Relaxed structures: I-42d ZnGeAs2(100) on I4/mmm Ba2HfS4(001)

2 cells of ZnGeAs2(100) on 5 of Ba2HfS4(001), with [010] along [2-10]; the film is strained by −1.4% and −2.7% in the plane and +2.1% along its normal. The learned potential PET-MAD placed the film on the substrate, for up to three pairs of terminations. DFT then relaxed up to 6 Å on each side of the interface, with the rest of the substrate held and the rest of the film rigid, and the same atoms of each slab alone.

The interface (64 As, 30 Ba, 32 Ge, 15 Hf, 60 S and 32 Zn atoms), relaxed in r2SCAN+rVV10:
233
Lattice="4.9221 9.8442 0 -9.8442 4.9221 0 0 0 60.48" pbc="T T F"
S -4.925 4.919 7.279
S -0.003 4.919 7.279
S -4.925 9.841 7.279
S -0.003 9.841 7.279
S 4.919 9.841 7.279
Ba -2.458 2.459 7.698
Ba -7.38 7.381 7.698
Ba -2.458 7.381 7.698
Ba 2.464 7.381 7.698
Ba -2.458 12.303 7.698
S -4.918 2.459 9.839
S 0.004 2.459 9.839
S -7.382 4.919 9.839
Hf -4.921 4.92 9.798
S -2.46 4.919 9.839
Hf 0.001 4.92 9.798
S -4.918 7.381 9.839
S 0.004 7.381 9.839
S -7.382 9.841 9.839
Hf -4.921 9.842 9.798
S -2.46 9.841 9.839
Hf 0.001 9.842 9.798
S 2.462 9.841 9.839
S -4.918 12.303 9.839
Hf -4.921 14.764 9.798
Ba -2.461 2.461 12.073
Ba -7.383 7.383 12.073
Ba -2.461 7.383 12.073
Ba 2.461 7.383 12.073
Ba -2.461 12.305 12.073
S 0 0 12.392
S -4.922 4.922 12.392
S 0 4.922 12.392
S -4.922 9.844 12.392
S 0 9.844 12.392
S -2.461 2.461 15.147
S -7.383 7.383 15.147
S -2.461 7.383 15.147
S 2.461 7.383 15.147
S -2.461 12.305 15.147
Ba 0 0 15.466
Ba -4.922 4.922 15.466
Ba 0 4.922 15.466
Ba -4.922 9.844 15.466
Ba 0 9.844 15.466
S -4.922 2.461 17.704
Hf -2.461 2.461 17.704
S 0 2.461 17.704
S -7.383 4.922 17.704
S -2.461 4.922 17.704
S 2.461 4.922 17.704
Hf -7.383 7.383 17.704
S -4.922 7.383 17.704
Hf -2.461 7.383 17.704
S 0 7.383 17.704
Hf 2.461 7.383 17.704
S -2.461 9.844 17.704
S 2.461 9.844 17.704
S -4.922 12.305 17.704
Hf -2.461 12.305 17.704
Ba 0 0 19.942
Ba -4.922 4.922 19.942
Ba 0 4.922 19.942
Ba -4.922 9.844 19.942
Ba 0 9.844 19.942
S -2.461 2.461 20.26
S -7.383 7.383 20.26
S -2.461 7.383 20.26
S 2.461 7.383 20.26
S -2.461 12.305 20.26
S 0 0 23.016
S -4.922 4.922 23.016
S 0 4.922 23.016
S -4.922 9.844 23.016
S 0 9.844 23.016
Ba -2.461 2.461 23.334
Ba -7.383 7.383 23.334
Ba -2.461 7.383 23.334
Ba 2.461 7.383 23.334
Ba -2.461 12.305 23.334
S 0.011 12.287 25.444
Hf -0.001 0.018 25.475
Hf -4.908 4.863 25.534
Hf 0.012 4.919 25.546
S 0.041 7.382 25.484
S -2.468 9.838 25.451
S -7.394 4.91 25.568
S -2.451 4.885 25.64
S -4.863 7.337 25.586
Hf -4.935 9.839 25.65
Hf -0.014 9.826 25.568
S 2.485 9.9 25.609
S -4.978 12.331 25.59
S -7.4 9.785 25.732
S 0.037 2.453 25.917
Ba -2.484 7.582 27.85
Ba -2.493 12.15 27.759
Ba -2.655 2.437 27.925
Ba 2.402 7.519 27.921
Ba -6.959 7.094 27.961
S -0.043 9.941 28.029
S -5.01 4.629 28.134
S -0.252 5.426 28.132
S -4.768 9.831 28.086
S -4.889 14.424 28.289
Ge 1.321 4.502 29.521
Ge -0.187 0.629 30.32
Zn -5.255 3.56 30.335
As -4.915 7.361 30.928
As -8.048 6.446 31.041
As 2.506 10.056 30.961
As -2.381 12.391 31.02
As 2.964 6.019 31.053
Zn -2.904 8.413 31.145
As -3.041 3.944 31.19
As -0.641 8.92 31.176
As 0.743 5.177 31.743
Zn -5.416 9.371 32.359
Zn -7.735 4.418 32.541
Zn 3.164 8.094 32.484
Ge -2.791 2.004 32.629
Ge -4.043 5.743 32.553
Ge -1.532 10.764 32.587
Zn 0.984 2.972 32.82
Ge -0.399 7.073 32.754
As -3.494 10.032 33.895
As -5.899 5.063 34.008
As -4.729 13.658 33.952
As -0.971 2.581 34.105
As -2.258 6.338 34.087
As -7.021 8.736 34.13
As 0.282 11.29 34.07
As 1.476 7.62 34.167
Zn -2.853 8.246 35.449
Ge -4.064 11.842 35.437
Ge -0.365 0.711 35.483
Zn -5.279 3.27 35.496
Zn -1.606 4.47 35.484
Ge 2.099 5.685 35.499
Ge -6.473 6.879 35.514
Zn 0.837 9.464 35.537
As -3.437 3.845 36.943
As 0.241 5.066 36.928
As -8.361 6.304 36.912
As -4.657 7.542 36.926
As -0.976 8.767 36.943
As 2.702 9.988 36.928
As -5.9 11.226 36.912
As -2.195 12.464 36.926
Ge -2.817 1.997 38.374
Zn 0.881 3.224 38.37
Zn -7.755 4.462 38.367
Ge -4.063 5.691 38.375
Ge -0.356 6.919 38.374
Zn 3.342 8.146 38.37
Zn -5.294 9.384 38.367
Ge -1.602 10.613 38.375
As -0.965 2.62 39.813
As -5.912 5.066 39.815
As -2.208 6.304 39.799
As 1.496 7.542 39.813
As -7.129 8.767 39.83
As -3.451 9.988 39.815
As 0.253 11.226 39.799
As -4.668 13.689 39.83
Ge -0.372 0.769 41.262
Zn -5.272 3.224 41.257
Zn -1.602 4.462 41.254
Ge 2.09 5.691 41.262
Ge -6.509 6.919 41.261
Zn -2.811 8.146 41.257
Zn 0.859 9.384 41.254
Ge -4.048 11.841 41.261
As -3.437 3.845 42.717
As 0.241 5.066 42.702
As -8.361 6.304 42.686
As -4.657 7.542 42.701
As -0.976 8.767 42.717
As 2.702 9.988 42.702
As -5.9 11.226 42.686
As -2.195 12.464 42.701
Ge -2.817 1.997 44.148
Zn 0.881 3.224 44.144
Zn -7.755 4.462 44.141
Ge -4.063 5.691 44.149
Ge -0.356 6.919 44.148
Zn 3.342 8.146 44.144
Zn -5.294 9.384 44.141
Ge -1.602 10.613 44.149
As -0.965 2.62 45.588
As -5.912 5.066 45.589
As -2.208 6.304 45.573
As 1.496 7.542 45.588
As -7.129 8.767 45.604
As -3.451 9.988 45.589
As 0.253 11.226 45.573
As -4.668 13.689 45.604
Ge -0.372 0.769 47.036
Zn -5.272 3.224 47.031
Zn -1.602 4.462 47.028
Ge 2.09 5.691 47.036
Ge -6.509 6.919 47.036
Zn -2.811 8.146 47.031
Zn 0.859 9.384 47.028
Ge -4.048 11.841 47.036
As -4.64 7.572 48.411
As -2.179 12.494 48.411
As -3.446 3.86 48.482
As 0.253 5.05 48.516
As -8.389 6.298 48.463
As -0.985 8.782 48.482
As 2.714 9.972 48.516
As -5.928 11.221 48.463
Zn -7.82 4.407 49.905
Ge -4.035 5.759 49.877
Zn -5.359 9.329 49.905
Ge -1.574 10.681 49.877
Ge -2.785 2.037 49.963
Zn 0.714 3.13 50.008
Ge -0.324 6.959 49.963
Zn 3.175 8.052 50.008
As -6.085 5.608 51.256
As -6.896 8.011 51.305
As -3.624 10.53 51.256
As -4.435 12.933 51.305
As -2.329 6.645 51.402
As 0.132 11.568 51.402
As -0.959 2.245 51.558
As 1.502 7.167 51.558
Zn -1.61 4.448 51.727
Zn 0.851 9.37 51.727
Ge -5.79 7.089 53.196
Ge -3.329 12.011 53.196

The strained slab of I-42d ZnGeAs2(100) alone (64 As, 32 Ge and 32 Zn atoms), relaxed in r2SCAN+rVV10:
128
Lattice="4.9221 9.8442 0 -9.8442 4.9221 0 0 0 38.4" pbc="T T F"
Ge -0.782 1.799 7.423
Ge 1.681 6.715 7.421
Zn -5.283 3.204 8.684
Zn -2.822 8.127 8.684
As -4.978 7.321 8.866
As -2.517 12.244 8.866
As -3.095 3.953 9.064
As -9.141 6.02 9.145
As -0.634 8.875 9.063
As -6.68 10.942 9.146
As 0.785 5.249 9.216
As 3.246 10.172 9.215
Zn -7.727 4.247 10.45
Ge -4.031 5.76 10.483
Zn -5.266 9.169 10.45
Ge -1.57 10.682 10.483
Ge -2.767 2.064 10.6
Zn 0.86 3.102 10.591
Ge -0.306 6.987 10.599
Zn 3.322 8.025 10.59
As -5.919 5.07 11.9
As -3.458 9.992 11.9
As -2.2 6.35 11.962
As -7.11 8.716 11.989
As 0.261 11.272 11.962
As -4.649 13.638 11.989
As -0.983 2.69 12.083
As 1.478 7.612 12.083
Ge -0.37 0.755 13.416
Zn -5.291 3.267 13.399
Ge 2.091 5.678 13.416
Ge -6.504 6.88 13.422
Zn -2.83 8.189 13.399
Ge -4.044 11.802 13.422
Zn -1.635 4.552 13.456
Zn 0.826 9.474 13.456
As -8.365 6.299 14.846
As -5.904 11.221 14.846
As -3.442 3.84 14.877
As 0.236 5.061 14.862
As -4.661 7.537 14.86
As -0.981 8.762 14.877
As 2.697 9.983 14.862
As -2.2 12.459 14.86
Ge -2.822 1.992 16.308
Zn 0.876 3.219 16.304
Zn -7.759 4.457 16.301
Ge -4.068 5.686 16.309
Ge -0.361 6.914 16.308
Zn 3.337 8.141 16.304
Zn -5.298 9.379 16.301
Ge -1.607 10.608 16.309
As -0.97 2.615 17.747
As -5.917 5.061 17.749
As -2.213 6.299 17.733
As 1.492 7.537 17.747
As -3.456 9.983 17.749
As 0.248 11.221 17.733
As -7.134 8.762 17.764
As -4.672 13.684 17.764
Ge -0.376 0.764 19.196
Zn -5.276 3.219 19.191
Zn -1.607 4.457 19.188
Ge 2.085 5.686 19.196
Ge -6.513 6.914 19.195
Zn -2.815 8.141 19.191
Zn 0.854 9.379 19.188
Ge -4.052 11.836 19.195
As 0.236 5.061 20.636
As -8.365 6.299 20.62
As -4.661 7.537 20.635
As 2.697 9.983 20.636
As -5.904 11.221 20.62
As -2.2 12.459 20.635
As -3.442 3.84 20.651
As -0.981 8.762 20.651
Ge -2.822 1.992 22.082
Zn 0.876 3.219 22.078
Zn -7.759 4.457 22.075
Ge -4.068 5.686 22.083
Ge -0.361 6.914 22.082
Zn 3.337 8.141 22.078
Zn -5.298 9.379 22.075
Ge -1.607 10.608 22.083
As -0.97 2.615 23.522
As -5.917 5.061 23.523
As -2.213 6.299 23.507
As 1.492 7.537 23.522
As -7.134 8.762 23.538
As -3.456 9.983 23.523
As 0.248 11.221 23.507
As -4.672 13.684 23.538
Ge -0.376 0.764 24.97
Zn -5.276 3.219 24.965
Zn -1.607 4.457 24.962
Ge 2.085 5.686 24.97
Ge -6.513 6.914 24.97
Zn -2.815 8.141 24.965
Zn 0.854 9.379 24.962
Ge -4.052 11.836 24.97
As -4.644 7.567 26.345
As -2.183 12.489 26.345
As -3.451 3.855 26.416
As -8.394 6.293 26.397
As -0.99 8.777 26.416
As -5.933 11.216 26.397
As 0.249 5.045 26.45
As 2.71 9.967 26.45
Zn -7.825 4.402 27.839
Ge -4.039 5.754 27.811
Zn -5.364 9.324 27.839
Ge -1.578 10.676 27.811
Ge -2.79 2.032 27.897
Zn 0.709 3.125 27.942
Ge -0.329 6.954 27.897
Zn 3.17 8.047 27.942
As -6.09 5.603 29.19
As -6.901 8.006 29.239
As -3.629 10.525 29.19
As -4.44 12.928 29.239
As -2.334 6.64 29.336
As 0.127 11.563 29.336
As -0.964 2.24 29.492
As 1.497 7.162 29.492
Zn -1.614 4.443 29.661
Zn 0.847 9.365 29.661
Ge -5.795 7.084 31.13
Ge -3.334 12.006 31.13

The interface (64 As, 30 Ba, 32 Ge, 15 Hf, 60 S and 32 Zn atoms), relaxed in r2SCAN+rVV10:
233
Lattice="4.9221 9.8442 0 -9.8442 4.9221 0 0 0 60.48" pbc="T T F"
S -4.925 4.919 6.952
S -0.003 4.919 6.952
S -4.925 9.841 6.952
S -0.003 9.841 6.952
S 4.919 9.841 6.952
Ba -2.458 2.459 7.371
Ba -7.38 7.381 7.371
Ba -2.458 7.381 7.371
Ba 2.464 7.381 7.371
Ba -2.458 12.303 7.371
S -4.918 2.459 9.511
S 0.004 2.459 9.511
S -7.382 4.919 9.511
Hf -4.921 4.92 9.471
S -2.46 4.919 9.511
Hf 0.001 4.92 9.471
S -4.918 7.381 9.511
S 0.004 7.381 9.511
S -7.382 9.841 9.511
Hf -4.921 9.842 9.471
S -2.46 9.841 9.511
Hf 0.001 9.842 9.471
S 2.462 9.841 9.511
S -4.918 12.303 9.511
Hf -4.921 14.764 9.471
Ba -2.461 2.461 11.745
Ba -7.383 7.383 11.745
Ba -2.461 7.383 11.745
Ba 2.461 7.383 11.745
Ba -2.461 12.305 11.745
S 0 0 12.064
S -4.922 4.922 12.064
S 0 4.922 12.064
S -4.922 9.844 12.064
S 0 9.844 12.064
S -2.461 2.461 14.819
S -7.383 7.383 14.819
S -2.461 7.383 14.819
S 2.461 7.383 14.819
S -2.461 12.305 14.819
Ba 0 0 15.138
Ba -4.922 4.922 15.138
Ba 0 4.922 15.138
Ba -4.922 9.844 15.138
Ba 0 9.844 15.138
S -4.922 2.461 17.376
Hf -2.461 2.461 17.376
S 0 2.461 17.376
S -7.383 4.922 17.376
S -2.461 4.922 17.376
S 2.461 4.922 17.376
Hf -7.383 7.383 17.376
S -4.922 7.383 17.376
Hf -2.461 7.383 17.376
S 0 7.383 17.376
Hf 2.461 7.383 17.376
S -2.461 9.844 17.376
S 2.461 9.844 17.376
S -4.922 12.305 17.376
Hf -2.461 12.305 17.376
Ba 0 0 19.614
Ba -4.922 4.922 19.614
Ba 0 4.922 19.614
Ba -4.922 9.844 19.614
Ba 0 9.844 19.614
S -2.461 2.461 19.932
S -7.383 7.383 19.932
S -2.461 7.383 19.932
S 2.461 7.383 19.932
S -2.461 12.305 19.932
S 0 0 22.688
S -4.922 4.922 22.688
S 0 4.922 22.688
S -4.922 9.844 22.688
S 0 9.844 22.688
Ba -2.461 2.461 23.007
Ba -7.383 7.383 23.007
Ba -2.461 7.383 23.007
Ba 2.461 7.383 23.007
Ba -2.461 12.305 23.007
S 0.006 2.455 25.202
S -7.366 4.913 25.165
S -2.482 4.954 25.161
S -2.46 9.833 25.24
S -4.922 12.306 25.237
S -0.011 12.304 25.24
Hf -9.824 4.926 25.251
Hf -4.925 4.928 25.273
Hf -0.015 4.914 25.265
S 2.453 4.929 25.34
S -4.929 7.391 25.276
S 0.021 7.378 25.28
Hf -4.919 9.85 25.311
Hf -0.002 9.839 25.308
S 2.474 9.846 25.308
Ba -2.509 2.526 27.371
Ba -7.389 7.327 27.429
Ba -2.448 7.373 27.428
Ba -2.446 12.318 27.423
Ba 2.516 7.421 27.462
S -0.276 4.806 27.75
S -9.584 4.934 27.761
S -4.941 4.919 27.834
S -0.039 9.838 27.838
S -4.863 9.89 27.854
As 0.801 6.353 30.337
As -1.765 1.365 30.421
As 1.587 3.95 30.457
As 3.956 8.831 30.459
Ge -0.165 2.622 31.843
Ge -3.757 14.028 31.833
Ge -6.221 9.12 31.918
Zn -6.264 4.918 32.026
Zn -0.992 6.435 31.954
Ge 2.296 7.53 31.959
Zn 1.375 11.306 32.013
Zn -3.846 9.835 32.086
As -4.764 3.257 33.099
As -2.274 8.186 33.093
As -1.074 4.416 33.206
As -6.025 7.024 33.184
As -3.575 11.969 33.176
As 1.369 9.321 33.289
As 0.317 0.863 33.425
As 2.763 5.767 33.528
Ge -2.929 3.868 34.642
Ge -4.094 7.452 34.583
Zn 3.264 10.033 34.65
Ge -1.656 12.396 34.596
Zn 0.768 5.089 34.666
Ge -0.485 8.791 34.689
Zn -7.697 6.371 34.819
Zn -5.222 11.296 34.848
As -2.284 2.022 36.104
As -7.131 4.415 36.107
As -3.484 5.696 36.092
As 0.166 6.935 36.123
As -4.654 9.318 36.105
As -1.041 10.639 36.106
As 1.433 3.291 36.164
As 3.901 8.227 36.164
Ge -0.413 2.648 37.565
Zn -5.323 5.099 37.558
Zn -1.65 6.343 37.561
Ge 2.048 7.57 37.565
Ge -6.555 8.79 37.566
Zn -2.862 10.021 37.558
Zn 0.811 11.265 37.561
Ge -4.094 13.712 37.566
As 0.206 0.797 38.99
As -4.716 3.26 39.021
As -1.026 4.503 39.005
As 2.667 5.719 38.99
As -5.946 6.935 39.006
As -2.254 8.183 39.021
As 1.435 9.426 39.005
As -3.485 11.857 39.006
Zn 0.829 5.099 40.445
Zn -7.803 6.343 40.448
Zn 3.29 10.021 40.445
Zn -5.342 11.265 40.448
Ge -2.863 3.868 40.453
Ge -4.105 7.57 40.452
Ge -0.402 8.79 40.453
Ge -1.644 12.492 40.452
As -2.254 2.013 41.893
As 1.437 3.26 41.908
As -7.179 4.503 41.892
As -3.486 5.719 41.877
As 0.207 6.935 41.893
As 3.898 8.183 41.908
As -4.718 9.425 41.892
As -1.025 10.642 41.877
Ge -0.413 2.648 43.34
Zn -5.323 5.099 43.332
Zn -1.65 6.343 43.335
Ge 2.048 7.57 43.34
Ge -6.555 8.79 43.34
Zn -2.862 10.021 43.332
Zn 0.811 11.265 43.335
Ge -4.094 13.712 43.34
As 0.206 0.797 44.764
As -4.716 3.26 44.795
As -1.026 4.503 44.779
As 2.667 5.719 44.764
As -5.946 6.935 44.781
As -2.254 8.183 44.795
As 1.435 9.426 44.779
As -3.485 11.857 44.781
Ge -2.863 3.868 46.227
Zn 0.829 5.099 46.219
Zn -7.803 6.343 46.222
Ge -4.105 7.57 46.227
Ge -0.402 8.79 46.227
Zn 3.29 10.021 46.219
Zn -5.342 11.265 46.222
Ge -1.644 12.492 46.227
As -2.254 2.013 47.668
As 1.437 3.26 47.682
As -7.179 4.503 47.666
As -3.486 5.719 47.651
As 0.207 6.935 47.668
As 3.898 8.183 47.682
As -4.718 9.425 47.666
As -1.025 10.642 47.651
Zn -1.64 6.256 49.042
Zn 0.821 11.178 49.042
Zn -5.354 5.166 49.126
Ge -6.587 8.83 49.125
Zn -2.893 10.088 49.126
Ge -4.126 13.752 49.125
Ge -0.376 2.678 49.159
Ge 2.085 7.6 49.159
As -4.76 3.171 50.354
As -2.299 8.093 50.354
As -1.162 4.471 50.607
As -5.917 7.049 50.585
As 1.299 9.393 50.607
As -3.456 11.971 50.585
As 0.193 0.819 50.665
As 2.654 5.741 50.665
Zn -2.077 1.081 51.656
Zn 0.384 6.003 51.656
Zn -7.479 5.789 51.849
Zn -5.018 10.711 51.849
Ge -2.961 3.413 51.929
Ge -0.5 8.335 51.929
Ge -3.944 7.406 51.983
Ge -1.483 12.328 51.983
As -3.947 5.233 53.401
As -1.486 10.155 53.401
As -6.34 4.455 53.52
As -3.879 9.377 53.52

The strained slab of I-42d ZnGeAs2(100) alone (64 As, 32 Ge and 32 Zn atoms), relaxed in r2SCAN+rVV10:
128
Lattice="4.9221 9.8442 0 -9.8442 4.9221 0 0 0 38.4" pbc="T T F"
As -1.697 1.368 7.591
As 0.764 6.289 7.593
As 1.558 3.909 7.727
As 4.016 8.832 7.726
Ge -0.174 2.599 9.14
Ge 2.288 7.52 9.141
Ge -6.234 9.107 9.193
Ge -3.775 14.03 9.193
Zn -0.987 6.402 9.251
Zn 1.475 11.325 9.25
Zn -6.306 4.898 9.447
Zn -3.843 9.82 9.446
As -4.734 3.233 10.401
As -2.273 8.155 10.402
As -1.073 4.394 10.517
As -6.025 7.04 10.505
As 1.388 9.317 10.517
As -3.563 11.962 10.505
As 0.298 0.875 10.76
As 2.76 5.796 10.76
Zn 0.781 5.097 11.946
Ge -4.092 7.456 11.905
Zn 3.242 10.02 11.946
Ge -1.631 12.378 11.905
Ge -2.922 3.861 11.954
Ge -0.46 8.783 11.954
Zn -7.701 6.374 12.132
Zn -5.24 11.296 12.132
As -2.28 2.014 13.411
As -7.118 4.41 13.406
As -3.477 5.692 13.4
As 0.181 6.936 13.411
As -4.657 9.332 13.406
As -1.016 10.614 13.4
As 1.442 3.303 13.464
As 3.903 8.225 13.464
Ge -0.403 2.645 14.866
Zn -5.314 5.095 14.858
Zn -1.64 6.339 14.861
Ge 2.058 7.567 14.866
Ge -6.545 8.786 14.866
Zn -2.852 10.017 14.858
Zn 0.821 11.261 14.861
Ge -4.084 13.708 14.866
As 0.216 0.794 16.29
As -4.706 3.257 16.321
As -1.016 4.5 16.305
As 2.677 5.716 16.29
As -5.936 6.932 16.307
As -2.245 8.179 16.321
As 1.445 9.422 16.305
As -3.475 11.854 16.307
Zn 0.839 5.095 17.746
Zn -7.793 6.339 17.748
Zn 3.3 10.017 17.746
Zn -5.332 11.261 17.748
Ge -2.853 3.864 17.753
Ge -4.095 7.567 17.753
Ge -0.392 8.786 17.753
Ge -1.634 12.489 17.753
As -2.244 2.01 19.194
As 1.447 3.257 19.208
As -7.169 4.5 19.192
As -3.476 5.716 19.177
As 0.217 6.932 19.194
As 3.908 8.179 19.208
As -4.708 9.422 19.192
As -1.015 10.638 19.177
Ge -0.403 2.645 20.64
Zn -5.314 5.095 20.633
Zn -1.64 6.339 20.635
Ge 2.058 7.567 20.64
Ge -6.545 8.786 20.64
Zn -2.852 10.017 20.633
Zn 0.821 11.261 20.635
Ge -4.084 13.708 20.64
As 0.216 0.794 22.064
As -4.706 3.257 22.096
As -1.016 4.5 22.079
As 2.677 5.716 22.064
As -5.936 6.932 22.081
As -2.245 8.179 22.096
As 1.445 9.422 22.079
As -3.475 11.854 22.081
Ge -2.853 3.864 23.528
Zn 0.839 5.095 23.52
Zn -7.793 6.339 23.523
Ge -4.095 7.567 23.527
Ge -0.392 8.786 23.528
Zn 3.3 10.017 23.52
Zn -5.332 11.261 23.523
Ge -1.634 12.489 23.527
As -2.244 2.01 24.968
As 1.447 3.257 24.983
As -7.169 4.5 24.966
As -3.476 5.716 24.952
As 0.217 6.932 24.968
As 3.908 8.179 24.983
As -4.708 9.422 24.966
As -1.015 10.638 24.952
Zn -1.63 6.252 26.343
Zn 0.831 11.174 26.343
Zn -5.345 5.163 26.426
Ge -6.578 8.826 26.425
Zn -2.884 10.085 26.426
Ge -4.116 13.748 26.425
Ge -0.367 2.674 26.459
Ge 2.095 7.596 26.459
As -4.75 3.167 27.654
As -2.289 8.089 27.654
As -1.152 4.468 27.907
As -5.907 7.046 27.885
As 1.309 9.39 27.907
As -3.446 11.968 27.885
As 0.203 0.816 27.965
As 2.664 5.738 27.965
Zn -2.067 1.078 28.956
Zn 0.394 6 28.956
Zn -7.47 5.786 29.15
Zn -5.008 10.708 29.15
Ge -2.951 3.409 29.229
Ge -0.49 8.332 29.229
Ge -3.934 7.402 29.284
Ge -1.473 12.324 29.284
As -3.937 5.23 30.701
As -1.476 10.152 30.701
As -6.33 4.452 30.821
As -3.869 9.374 30.821
